Relaxed structures from a DFT study of interstitial O in amorphous Ga-Zn oxide (Ga:Zn = 5:1)

They can include metastable forms and reference structures, such as a clean host or a free molecule. Learned potentials proposed many of the starting structures, and made any amorphous part.

A periodic cell (Ga60O103Zn12), relaxed in r2SCAN:
175
Lattice="12.8936 0 0 0 12.8936 0 0 0 12.8936" pbc="T T T"
O 5.997 0.11 0.016
O 11.958 2.644 0.118
O 9.371 1.138 0.152
O 2.069 3.031 0.172
O 0.543 5.224 0.224
O 3.809 11.628 0.206
Ga 7.514 1.145 0.279
Zn 7.263 7.576 0.31
O 1.22 0.142 0.41
O 12.574 7.667 0.404
Ga 12.311 9.614 0.471
O 3.32 8.698 0.566
O 11.783 11.405 0.649
Ga 5.354 5.013 0.675
O 3.605 5.647 0.667
Zn 10.178 12.378 0.772
Ga 2.15 4.646 1.025
O 7.792 9.372 1.043
O 11.035 5.691 1.274
Zn 2.392 1.442 1.357
O 8.52 3.968 1.388
O 6.1 6.588 1.394
O 10.546 9.375 1.434
Ga 4.924 12.369 1.438
O 10.112 7.972 1.527
O 0.877 10.195 1.537
Ga 0.31 12.034 1.724
O 5.571 3.657 1.789
Ga 12.727 6.36 1.83
Ga 12.207 2.241 1.891
Ga 2.454 9.36 2.015
O 7.323 1.297 2.125
O 9.001 11.848 2.236
O 11.655 0.497 2.257
O 3.909 0.743 2.339
Ga 9.958 4.611 2.283
Ga 7.186 3.141 2.386
Ga 8.876 10.044 2.388
O 1.021 2.265 2.637
O 1.322 5.295 2.576
O 11.218 3.419 2.903
O 1.817 7.944 3.033
O 5.841 11.888 2.954
Ga 5.742 6.816 3.112
O 3.467 10.328 3.169
Ga 10.312 7.441 3.376
Ga 7.832 12.804 3.399
Ga 2.492 6.324 3.549
O 12.152 7.264 3.507
O 1.105 12.422 3.458
O 9.507 5.823 3.645
O 4.222 5.887 3.737
O 9.342 8.944 3.809
O 6.008 8.467 3.857
Zn 5.243 10.242 3.929
Ga 10.984 0.324 3.968
Ga 4.761 0.421 4.007
O 9.318 1.057 4.228
Ga 0.993 1.216 4.169
O 7.552 3.389 4.161
Zn 2.281 11.108 4.464
O 8.071 11.144 4.514
O 6.607 6.039 4.577
Ga 0.635 8.077 4.601
O 4.635 2.196 4.712
Zn 11.892 3.419 4.684
O 0.643 9.933 4.721
O 6.602 0.528 4.81
O 12.173 1.47 4.906
Zn 8.311 5.046 5.004
O 11.027 11.816 5.114
O 1.717 6.602 5.189
O 3.716 12.358 5.239
Ga 6.402 2.447 5.295
Ga 4.856 5.384 5.479
Ga 6.579 7.776 5.492
Ga 9.088 9.713 5.519
O 1.862 1.907 5.677
Ga 9.316 2.156 5.712
Ga 12.138 10.505 5.718
O 10.184 3.793 5.763
O 5.906 10.306 5.888
O 3.14 4.518 6.035
Ga 7.149 11.751 6.022
Ga 3.577 2.725 6.142
O 12.761 4.443 6.056
O 10.859 9.187 6.086
O 8.177 8.129 6.24
O 5.593 3.93 6.395
Ga 1.483 5.272 6.427
O 5.086 7.019 6.396
O 3.107 9.637 6.469
O 7.727 2.533 6.591
O 0.396 8.106 6.643
O 7.972 5.425 6.921
O 8.669 10.87 6.946
Ga 11.187 4.767 7.006
Ga 3.749 12.734 7.046
Zn 11.127 12.777 6.994
O 10.636 6.531 7.065
O 9.712 1.094 7.201
Ga 4.722 9.963 7.248
Ga 1.159 1.448 7.34
O 6.833 0.04 7.422
Ga 11.611 8.092 7.411
O 12.324 11.268 7.404
O 4.023 1.595 7.544
Ga 1.972 8.644 7.452
O 1.945 12.646 7.552
Ga 8.859 6.844 7.705
Ga 6.836 4.27 7.792
O 12.378 1.134 8.014
Ga 8.08 1.339 8.083
O 1.126 5.392 8.226
Ga 4.777 7.049 8.219
O 4.637 11.575 8.16
O 2.934 7.278 8.305
O 1.778 2.712 8.527
O 5.43 8.742 8.509
Ga 0.872 11.5 8.5
Ga 8.625 10.1 8.569
O 11.469 4.25 8.769
O 5.711 5.556 8.839
O 8.947 8.336 8.845
O 1.509 9.813 8.858
O 7.293 2.913 8.999
Ga 6.287 12.198 9.041
O 11.902 8.411 9.143
Ga 0.422 3.85 9.177
O 8.958 5.83 9.414
O 7.102 10.599 9.444
Zn 3.404 1.87 9.517
Ga 2.074 6.198 9.623
O 10.037 10.815 9.627
O 8.125 0.331 9.668
Ga 12.346 0.936 9.847
O 5.551 0.611 10.101
Ga 10.387 4.964 10.141
O 0.526 12.355 10.147
O 4.711 3.116 10.277
Ga 10.932 9.321 10.346
Ga 5.828 9.371 10.287
Ga 6.348 2.245 10.449
O 12.87 2.533 10.544
Ga 5.02 4.89 10.463
Zn 8.496 7.307 10.588
Ga 1.039 9.3 10.571
Ga 9.427 12.337 10.559
O 10.764 0.747 10.748
O 0.853 4.881 10.701
O 3.506 5.832 10.677
O 1.36 7.496 10.836
O 3.081 0.524 11.002
O 5.017 10.906 10.965
O 4.425 8.46 11.137
O 9.758 3.709 11.316
O 11.26 6.213 11.277
O 7.212 8.644 11.386
O 12.375 9.695 11.454
O 2.095 10.505 11.482
Ga 4.705 12.624 11.553
O 9.861 8.603 11.694
Ga 1.741 12.329 11.677
Ga 0.132 6.445 11.758
O 6.132 5.155 11.9
Ga 10.437 2.167 11.983
O 7.196 2.548 12.022
Ga 0.531 3.451 12.076
Ga 3.774 9.959 12.135
O 8.923 11.525 12.121
Zn 3.598 7.131 12.243
Zn 8.084 4.373 12.316
Ga 8.464 9.794 12.258
O 8.618 6.342 12.441
Ga 10.359 6.905 12.813

A periodic cell (Ga60O103Zn12), relaxed in HSE06:
175
Lattice="12.8936 0 0 0 12.8936 0 0 0 12.8936" pbc="T T T"
O 6.007 0.114 0.014
O 9.37 1.129 0.13
O 11.958 2.638 0.12
O 2.058 3.041 0.177
O 0.534 5.222 0.216
O 3.836 11.625 0.208
Ga 7.518 1.152 0.274
Zn 7.255 7.578 0.309
O 1.236 0.132 0.41
O 12.589 7.671 0.405
Ga 12.313 9.62 0.475
O 3.311 8.704 0.569
Ga 5.356 5.012 0.675
O 3.607 5.636 0.657
O 11.787 11.406 0.659
Zn 10.173 12.373 0.773
Ga 2.143 4.659 1.012
O 7.811 9.365 1.041
O 11.033 5.707 1.279
Zn 2.391 1.447 1.361
O 8.527 3.969 1.393
O 6.086 6.592 1.396
O 10.545 9.357 1.429
Ga 4.938 12.381 1.436
O 10.138 7.986 1.521
O 0.876 10.196 1.54
Ga 0.314 12.036 1.718
O 5.588 3.663 1.787
Ga 12.723 6.374 1.827
Ga 12.204 2.243 1.893
Ga 2.449 9.359 2.018
O 7.339 1.299 2.118
O 9 11.842 2.242
O 11.651 0.504 2.26
O 3.92 0.747 2.337
Ga 9.963 4.618 2.28
Ga 7.194 3.138 2.385
Ga 8.884 10.043 2.386
O 1.016 2.267 2.639
O 1.322 5.322 2.555
O 11.223 3.432 2.895
O 5.838 11.887 2.952
Ga 5.724 6.813 3.111
O 1.823 7.956 3.056
O 3.458 10.322 3.172
Ga 10.314 7.441 3.366
O 1.096 12.434 3.45
Ga 7.833 12.803 3.402
O 12.152 7.274 3.504
O 9.509 5.827 3.64
Ga 2.478 6.329 3.559
O 4.207 5.896 3.744
O 9.351 8.945 3.801
O 5.994 8.454 3.866
Zn 5.236 10.236 3.929
Ga 10.982 0.333 3.966
Ga 4.763 0.416 4.005
O 9.318 1.057 4.235
Ga 0.983 1.222 4.168
O 7.548 3.385 4.159
Zn 2.268 11.12 4.444
O 8.078 11.146 4.519
O 6.591 6.029 4.568
Ga 0.632 8.084 4.607
O 4.636 2.189 4.713
Zn 11.881 3.427 4.685
O 0.633 9.936 4.74
O 6.598 0.528 4.8
O 12.168 1.484 4.894
Zn 8.302 5.047 4.998
O 11.05 11.84 5.122
O 1.693 6.593 5.189
O 3.709 12.365 5.234
Ga 6.401 2.442 5.288
Ga 4.847 5.376 5.477
Ga 6.574 7.751 5.486
Ga 9.077 9.694 5.517
O 1.852 1.898 5.681
Ga 9.311 2.159 5.714
Ga 12.129 10.511 5.731
O 10.184 3.79 5.771
O 5.896 10.316 5.889
O 3.133 4.507 6.025
Ga 7.152 11.738 6.023
Ga 3.569 2.715 6.127
O 12.756 4.451 6.058
O 10.856 9.191 6.086
O 8.172 8.112 6.218
O 5.589 3.927 6.389
Ga 1.481 5.263 6.427
O 5.09 7.003 6.4
O 3.112 9.629 6.501
O 7.72 2.526 6.584
O 0.396 8.109 6.65
O 7.961 5.423 6.922
O 8.653 10.839 6.944
Ga 11.187 4.768 7.009
Ga 3.742 12.729 7.039
Zn 11.143 12.8 6.984
O 10.632 6.528 7.066
O 9.716 1.11 7.202
Ga 4.727 9.964 7.256
O 6.851 0.034 7.416
Ga 1.176 1.44 7.354
Ga 11.607 8.089 7.403
O 12.323 11.271 7.412
O 3.998 1.59 7.533
Ga 1.967 8.646 7.47
O 1.945 12.637 7.559
Ga 8.857 6.831 7.707
Ga 6.824 4.268 7.786
O 12.395 1.128 8.022
Ga 8.085 1.339 8.078
O 4.647 11.585 8.146
O 1.151 5.376 8.229
Ga 4.773 7.05 8.219
O 2.932 7.279 8.314
O 1.769 2.7 8.549
O 5.419 8.74 8.519
Ga 0.865 11.502 8.506
Ga 8.614 10.089 8.572
O 11.479 4.261 8.769
O 5.701 5.554 8.837
O 8.892 8.321 8.834
O 1.482 9.81 8.87
O 7.289 2.91 8.986
Ga 6.292 12.204 9.03
O 11.86 8.4 9.135
Ga 0.425 3.853 9.184
O 8.973 5.827 9.413
O 7.094 10.605 9.437
Zn 3.409 1.878 9.523
Ga 2.075 6.197 9.629
O 10.023 10.802 9.63
O 8.138 0.331 9.659
Ga 12.354 0.941 9.852
O 5.57 0.609 10.105
Ga 10.393 4.96 10.142
O 0.542 12.368 10.151
O 4.723 3.119 10.272
Ga 5.832 9.377 10.291
Ga 6.355 2.246 10.441
Ga 10.94 9.33 10.351
Ga 5.019 4.892 10.464
O 12.858 2.542 10.55
Zn 8.502 7.31 10.585
Ga 1.053 9.304 10.59
Ga 9.429 12.335 10.555
O 10.771 0.74 10.743
O 0.855 4.884 10.702
O 3.511 5.839 10.674
O 1.347 7.495 10.829
O 3.101 0.523 11.011
O 5.013 10.906 10.96
O 4.446 8.469 11.164
O 9.77 3.703 11.313
O 11.258 6.206 11.286
O 7.218 8.655 11.387
O 12.383 9.696 11.456
O 2.108 10.51 11.486
Ga 4.721 12.62 11.553
O 9.867 8.602 11.689
Ga 1.759 12.333 11.676
Ga 0.127 6.446 11.758
O 6.126 5.147 11.902
Ga 10.445 2.16 11.977
O 7.2 2.546 12.013
Ga 0.523 3.455 12.08
Ga 3.783 9.962 12.145
O 8.937 11.513 12.113
Zn 8.092 4.369 12.316
Zn 3.608 7.135 12.25
Ga 8.473 9.788 12.257
O 8.615 6.348 12.44
Ga 10.353 6.904 12.81

A periodic cell (Ga60O102Zn12), relaxed in r2SCAN:
174
Lattice="12.8936 0 0 0 12.8936 0 0 0 12.8936" pbc="T T T"
Ga 10.395 6.901 0.059
Ga 7.547 1.147 0.197
O 9.435 1.101 0.189
O 11.977 2.596 0.178
O 2.058 3.05 0.229
O 3.794 11.664 0.189
O 0.634 5.336 0.274
O 1.152 0.077 0.442
O 12.423 7.666 0.447
Ga 12.282 9.53 0.449
O 3.142 8.746 0.531
Ga 5.465 5.082 0.659
O 3.692 5.693 0.678
Zn 10.045 12.232 0.687
Zn 7.756 7.571 0.826
Ga 2.237 4.687 1.03
O 7.867 9.552 1.021
O 10.85 10.453 1.078
O 11.111 5.602 1.34
Zn 2.357 1.461 1.37
O 8.584 3.903 1.358
Ga 4.972 12.441 1.359
O 6.257 6.591 1.458
O 0.733 10.288 1.523
O 9.75 7.867 1.588
O 5.617 3.646 1.687
Ga 12.146 2.057 1.935
Ga 12.78 6.304 1.895
O 7.307 1.247 2.024
Ga 2.337 9.345 2.025
Ga 0.53 12.085 1.974
Ga 9.355 9.878 2.115
O 11.723 0.183 2.153
O 3.896 0.732 2.311
Ga 7.212 3.093 2.321
Ga 10.002 4.518 2.322
O 9.185 11.839 2.446
O 1.389 5.184 2.626
O 0.943 2.046 2.693
O 5.961 11.764 2.72
O 1.654 7.856 2.904
O 11.18 3.234 2.957
Ga 5.791 6.793 3.16
O 3.394 10.226 3.202
Ga 10.239 7.365 3.312
Ga 7.624 12.701 3.353
Ga 2.485 6.327 3.55
O 12.092 7.178 3.515
Zn 5.3 10.19 3.559
Ga 10.514 12.723 3.612
O 9.506 5.729 3.674
O 1.261 12.343 3.658
O 4.22 5.944 3.759
O 6.051 8.489 3.784
O 9.637 9.071 3.791
Ga 4.584 0.592 4.031
O 9.216 1.021 4.114
O 7.506 3.446 4.087
Ga 0.918 1.129 4.324
O 6.387 0.664 4.585
Ga 0.524 8.006 4.603
O 7.932 11.181 4.557
O 4.491 2.365 4.679
O 6.585 6.121 4.678
O 0.616 9.841 4.717
Zn 2.395 10.92 4.708
Zn 11.877 3.248 4.766
O 12.089 1.286 4.987
Zn 8.245 5.081 5.006
O 10.901 11.622 4.982
Ga 6.332 2.509 5.189
O 1.689 6.631 5.172
O 3.743 12.381 5.275
Ga 4.876 5.493 5.518
Ga 9.196 9.739 5.482
Ga 9.285 2.112 5.585
Ga 6.509 8.067 5.554
O 1.836 1.975 5.732
Ga 12.125 10.487 5.711
O 10.189 3.735 5.768
O 5.938 10.019 5.99
O 12.751 4.425 6.067
O 3.131 4.645 6.14
Ga 7.13 11.539 6.127
Ga 3.558 2.856 6.188
O 8.231 8.127 6.167
O 10.89 9.206 6.25
O 5.583 3.982 6.372
O 5.044 7.143 6.414
O 7.684 2.479 6.461
Ga 1.43 5.33 6.462
O 3.015 9.726 6.451
Zn 11.36 0.196 6.624
O 0.365 8.027 6.696
O 8.018 5.393 6.944
O 8.682 10.811 6.946
Ga 11.161 4.73 7.013
O 9.714 1.061 7.076
O 10.657 6.51 7.149
Ga 3.806 12.834 7.065
O 12.469 11.507 7.203
O 6.776 0.001 7.304
Ga 4.641 9.952 7.287
Ga 1.219 1.543 7.424
Ga 1.912 8.67 7.439
O 4.057 1.697 7.547
Ga 11.61 8.07 7.531
Ga 8.86 6.85 7.701
O 2.037 12.774 7.685
Ga 6.817 4.287 7.773
Ga 8.076 1.316 7.931
O 12.402 1.297 8.019
O 4.641 11.591 8.12
Ga 4.737 7.06 8.233
O 1.066 5.445 8.274
O 2.891 7.329 8.304
Ga 0.889 11.58 8.462
O 1.82 2.812 8.607
O 5.327 8.76 8.567
Ga 8.639 10.06 8.57
O 11.451 4.258 8.799
O 5.681 5.567 8.819
O 9.055 8.325 8.843
O 1.48 9.876 8.822
O 7.287 2.886 8.899
Ga 6.301 12.219 8.996
Ga 0.394 3.881 9.226
O 11.991 8.517 9.243
O 7.084 10.606 9.369
O 8.091 0.332 9.54
Zn 3.412 1.931 9.541
O 8.923 5.84 9.455
Ga 2.055 6.252 9.634
O 10.03 10.824 9.622
Ga 12.309 0.976 9.821
O 5.518 0.637 10.023
O 0.485 12.391 10.129
Ga 10.374 4.998 10.165
O 4.741 3.139 10.298
Ga 5.806 9.398 10.296
Ga 6.375 2.25 10.378
Ga 10.888 9.348 10.406
Ga 5.022 4.919 10.469
Ga 0.939 9.339 10.515
Ga 9.391 12.369 10.462
O 12.853 2.54 10.594
O 10.735 0.752 10.731
O 3.501 5.873 10.666
Zn 8.447 7.277 10.671
O 0.836 4.881 10.766
O 1.306 7.542 10.847
O 4.971 10.941 10.918
O 3.041 0.575 11.024
O 4.413 8.505 11.198
O 9.814 3.712 11.342
O 11.243 6.235 11.324
O 7.224 8.692 11.271
O 2.05 10.529 11.433
O 12.345 9.867 11.506
Ga 4.676 12.656 11.488
O 9.845 8.648 11.742
Ga 1.715 12.342 11.659
Ga 0.113 6.442 11.758
O 7.309 2.525 11.91
O 6.18 5.157 11.863
Ga 10.462 2.163 12.001
O 8.82 11.594 12.034
Ga 0.519 3.454 12.131
Ga 3.719 9.998 12.123
Ga 8.381 9.825 12.165
Zn 8.127 4.38 12.303
Zn 3.61 7.166 12.266
O 8.665 6.322 12.47
O 5.972 0.188 12.805

A periodic cell (Ga60O103Zn12, charge -1, net moment 1 μB), relaxed in r2SCAN:
175
Lattice="12.8936 0 0 0 12.8936 0 0 0 12.8936" pbc="T T T"
O 9.261 1.048 0.144
O 0.495 4.855 0.114
O 3.62 11.919 0.098
Ga 7.424 1.241 0.2
O 11.871 2.373 0.175
O 2.106 2.806 0.241
O 3.545 5.566 0.169
Zn 6.223 8.331 0.26
O 1.003 0.007 0.449
O 0.209 7.471 0.406
Ga 5.36 5.223 0.513
O 3.123 8.687 0.605
Ga 12.185 9.318 0.585
Ga 2.216 4.542 0.847
Zn 10.005 12.248 0.816
O 5.175 9.817 1.016
O 11.463 11.041 0.963
O 10.667 8.27 1.209
O 7.917 9.415 1.221
O 8.553 3.978 1.331
O 11.105 5.712 1.274
O 5.961 6.774 1.347
Ga 4.848 12.497 1.347
Zn 2.207 1.25 1.488
O 0.712 10.065 1.591
O 5.535 3.931 1.72
Ga 12.822 6.286 1.817
Ga 0.097 11.865 1.777
O 7.162 1.508 2.012
Ga 12.058 2.118 1.973
Ga 2.303 9.344 2.085
O 11.516 0.369 2.27
Ga 7.123 3.354 2.318
Ga 9.959 4.661 2.252
O 3.835 0.76 2.374
O 1.484 5.303 2.387
O 8.872 11.972 2.419
O 0.865 2.176 2.715
Ga 8.485 10.202 2.776
O 5.83 11.96 2.818
O 11.142 3.397 2.916
Ga 10.422 7.556 2.958
Zn 5.194 10.095 3.038
Ga 5.753 6.829 3.122
O 3.318 10.46 3.079
O 1.946 7.966 3.228
Ga 7.691 0.231 3.272
O 12.215 7.222 3.411
O 9.485 5.998 3.464
O 1.005 12.327 3.483
Ga 2.496 6.263 3.577
O 9.634 9.04 3.689
O 4.227 5.892 3.784
O 5.92 8.526 3.816
Ga 10.809 0.186 3.963
Ga 4.708 0.404 4.011
O 7.513 3.52 4.098
Ga 0.868 1.095 4.232
O 9.232 1.111 4.18
O 7.891 10.66 4.521
O 6.572 6.16 4.625
Ga 0.592 8.02 4.608
Zn 2.287 11.04 4.579
O 6.534 0.618 4.674
O 4.558 2.217 4.668
Zn 11.849 3.319 4.689
O 0.599 9.892 4.734
O 12.027 1.328 4.943
Zn 8.314 5.276 4.906
O 1.49 6.389 5.087
O 10.887 11.703 5.118
Ga 6.345 2.529 5.18
O 3.712 12.345 5.269
Ga 4.898 5.473 5.535
Ga 9.179 9.433 5.512
Ga 6.429 8.074 5.587
O 1.793 1.857 5.681
Ga 9.27 2.209 5.663
O 10.183 3.794 5.734
Ga 12.093 10.47 5.728
Ga 3.536 2.726 6.107
O 12.751 4.208 6.116
O 3.133 4.52 6.09
O 8.202 7.949 6.135
Ga 7.187 11.364 6.09
O 10.912 9.093 6.156
O 5.601 3.95 6.335
O 6.018 9.886 6.256
Ga 1.426 5.162 6.411
O 7.652 2.459 6.505
O 5.071 7.067 6.517
O 3.016 9.806 6.523
O 0.397 8.068 6.61
O 8.114 5.287 6.868
O 8.762 10.694 6.913
Zn 11.194 12.862 6.919
O 9.717 1.113 7.12
Ga 11.192 4.663 7.054
O 10.665 6.435 7.119
Ga 3.735 12.734 7.068
O 12.372 11.34 7.347
O 6.87 12.757 7.272
Ga 1.147 1.472 7.382
Ga 11.652 7.965 7.439
Ga 1.887 8.731 7.438
Ga 4.614 9.892 7.422
O 4.01 1.613 7.517
Ga 6.904 4.194 7.697
Ga 8.854 6.731 7.728
O 1.954 12.688 7.654
Ga 8.069 1.236 7.965
O 12.379 1.153 8.084
O 0.969 5.437 8.148
O 2.808 7.297 8.087
O 4.638 11.582 8.175
Ga 4.674 6.948 8.377
O 1.772 2.775 8.517
Ga 8.638 9.994 8.574
Ga 0.851 11.523 8.552
O 5.911 5.492 8.737
O 11.482 4.191 8.838
O 5.148 8.696 8.767
O 7.31 2.798 8.902
O 8.795 8.22 8.853
O 1.434 9.816 8.921
Ga 6.331 12.167 8.979
Ga 0.448 3.902 9.232
O 11.924 8.337 9.161
O 8.978 5.764 9.445
O 7.067 10.53 9.356
O 8.141 0.189 9.547
Zn 3.358 1.927 9.473
Ga 2.046 6.251 9.456
O 10.061 10.73 9.605
Ga 12.352 0.926 9.911
O 5.571 0.613 10.005
O 3.815 6.147 10.078
Ga 10.421 4.967 10.204
O 0.495 12.321 10.224
O 4.694 3.151 10.251
Ga 5.134 4.91 10.341
Ga 6.328 2.261 10.358
Ga 10.996 9.278 10.366
Ga 5.858 9.408 10.369
Ga 9.422 12.241 10.534
O 0.027 2.545 10.595
O 1.15 4.988 10.594
O 10.73 0.695 10.741
Zn 8.414 7.239 10.672
Ga 1.096 9.298 10.685
O 3.015 0.557 10.896
O 1.563 7.501 10.883
O 5.008 10.926 11.023
O 9.817 3.66 11.34
O 11.389 6.193 11.298
Ga 4.651 12.689 11.435
O 7.266 8.745 11.474
O 2.2 10.475 11.521
O 4.718 8.451 11.566
O 9.883 8.557 11.632
O 12.399 9.585 11.563
O 6.196 5.229 11.78
Ga 0.282 6.286 11.764
Ga 1.811 12.292 11.772
O 7.203 2.608 11.909
Ga 10.343 2.076 11.996
Zn 3.345 7.219 12.025
O 8.955 11.435 12.114
Ga 0.488 3.115 12.262
Zn 8.123 4.423 12.262
O 8.72 6.266 12.37
Ga 8.607 9.678 12.431
Ga 3.894 10.059 12.374
O 5.923 0.202 12.819
Ga 10.361 6.9 12.79

A periodic cell (Ga60O103Zn12, charge -1, net moment 1 μB), relaxed in HSE06:
175
Lattice="12.8936 0 0 0 12.8936 0 0 0 12.8936" pbc="T T T"
O 9.259 1.044 0.122
O 0.488 4.855 0.106
O 3.644 11.906 0.103
Ga 7.428 1.25 0.188
O 11.872 2.366 0.173
O 2.096 2.821 0.235
O 3.537 5.568 0.181
Zn 6.233 8.3 0.248
O 1.022 0 0.445
O 0.202 7.472 0.402
Ga 5.346 5.216 0.521
O 3.142 8.705 0.605
Ga 12.179 9.329 0.583
Ga 2.201 4.551 0.843
Zn 9.992 12.247 0.824
O 5.203 9.803 1.031
O 11.469 11.056 0.951
O 10.676 8.272 1.208
O 7.925 9.429 1.225
O 8.55 3.994 1.333
O 11.106 5.728 1.281
Ga 4.849 12.522 1.348
O 5.95 6.763 1.36
Zn 2.206 1.267 1.48
O 0.7 10.068 1.591
O 5.535 3.918 1.712
Ga 12.818 6.308 1.822
Ga 0.098 11.871 1.764
O 7.187 1.52 1.996
Ga 12.05 2.122 1.973
Ga 2.289 9.335 2.065
Ga 9.958 4.672 2.248
O 11.513 0.376 2.274
Ga 7.124 3.361 2.312
O 3.834 0.778 2.369
O 1.472 5.312 2.38
O 8.86 11.974 2.432
O 0.858 2.184 2.706
Ga 8.482 10.206 2.784
O 5.807 11.964 2.818
O 11.138 3.408 2.902
Ga 10.423 7.559 2.955
Ga 5.727 6.841 3.129
Zn 5.17 10.109 3.074
O 3.296 10.444 3.07
O 1.924 7.961 3.21
Ga 7.71 0.265 3.273
O 12.212 7.23 3.416
O 9.487 6.003 3.46
O 0.991 12.347 3.472
Ga 2.483 6.268 3.572
O 9.631 9.036 3.683
O 4.211 5.9 3.788
O 5.89 8.525 3.835
Ga 10.825 0.207 3.972
Ga 4.71 0.417 4.004
O 7.501 3.537 4.088
Ga 0.864 1.112 4.222
O 9.245 1.123 4.188
O 7.892 10.638 4.533
Zn 2.264 11.07 4.539
O 6.53 0.657 4.637
O 6.549 6.166 4.625
Ga 0.593 8.031 4.609
O 4.552 2.222 4.671
Zn 11.841 3.342 4.682
O 0.596 9.898 4.749
O 12.033 1.359 4.922
Zn 8.293 5.294 4.9
O 1.505 6.411 5.093
O 10.916 11.735 5.133
Ga 6.342 2.542 5.168
O 3.709 12.352 5.255
Ga 4.882 5.468 5.536
Ga 9.175 9.395 5.509
Ga 6.418 8.054 5.595
O 1.783 1.848 5.685
Ga 9.273 2.212 5.674
Ga 12.089 10.472 5.738
O 10.195 3.785 5.751
Ga 3.522 2.715 6.099
O 12.75 4.251 6.095
O 3.128 4.507 6.077
O 8.195 7.924 6.122
O 10.917 9.085 6.139
Ga 7.206 11.311 6.115
O 5.601 3.952 6.33
O 6.023 9.858 6.277
Ga 1.433 5.172 6.404
O 7.648 2.45 6.492
O 5.066 7.048 6.531
O 0.4 8.072 6.615
O 3.025 9.799 6.56
O 8.111 5.279 6.869
O 8.773 10.648 6.921
Zn 11.185 12.851 6.936
O 9.716 1.117 7.125
Ga 11.202 4.67 7.053
O 10.665 6.436 7.123
Ga 3.725 12.717 7.055
O 6.893 12.732 7.255
Ga 1.157 1.453 7.389
Ga 11.651 7.966 7.429
Ga 4.62 9.88 7.442
O 12.361 11.322 7.365
O 3.982 1.597 7.506
Ga 1.887 8.729 7.454
O 1.949 12.665 7.647
Ga 6.896 4.192 7.692
Ga 8.858 6.711 7.736
Ga 8.067 1.23 7.953
O 12.389 1.133 8.084
O 1.011 5.415 8.149
O 2.809 7.305 8.111
O 4.654 11.584 8.157
Ga 4.674 6.941 8.39
O 1.763 2.75 8.533
Ga 8.635 9.975 8.589
Ga 0.843 11.516 8.558
O 5.911 5.481 8.744
O 11.502 4.203 8.834
O 8.752 8.2 8.849
O 5.151 8.685 8.783
O 7.304 2.785 8.883
O 1.409 9.808 8.932
Ga 6.34 12.166 8.964
Ga 0.46 3.902 9.233
O 11.886 8.332 9.152
O 8.999 5.755 9.444
O 7.063 10.527 9.35
O 8.148 0.179 9.53
Zn 3.365 1.925 9.476
Ga 2.055 6.247 9.468
O 10.049 10.719 9.614
Ga 12.357 0.93 9.911
O 5.59 0.598 10.008
O 3.821 6.135 10.076
O 4.708 3.145 10.242
Ga 10.435 4.962 10.204
O 0.508 12.334 10.223
Ga 6.335 2.252 10.345
Ga 5.138 4.904 10.346
Ga 11.002 9.283 10.372
Ga 5.864 9.404 10.376
Ga 9.421 12.24 10.532
O 0.021 2.548 10.598
O 1.14 4.996 10.593
O 10.733 0.691 10.732
Zn 8.431 7.24 10.669
Ga 1.108 9.296 10.698
O 3.035 0.549 10.905
O 1.564 7.499 10.891
O 5.012 10.917 11.028
O 9.833 3.655 11.337
O 11.389 6.192 11.301
Ga 4.666 12.679 11.437
O 7.274 8.751 11.476
O 2.21 10.481 11.515
O 4.734 8.446 11.579
O 9.889 8.566 11.636
O 12.405 9.584 11.561
O 6.184 5.214 11.794
Ga 0.277 6.289 11.765
Ga 1.823 12.293 11.767
O 7.214 2.602 11.887
Ga 10.35 2.069 11.987
Zn 3.338 7.239 12.057
O 8.96 11.431 12.108
Ga 0.478 3.119 12.262
Zn 8.131 4.425 12.259
O 8.73 6.271 12.364
Ga 8.608 9.68 12.434
Ga 3.898 10.057 12.373
O 5.925 0.215 12.821
Ga 10.367 6.905 12.789
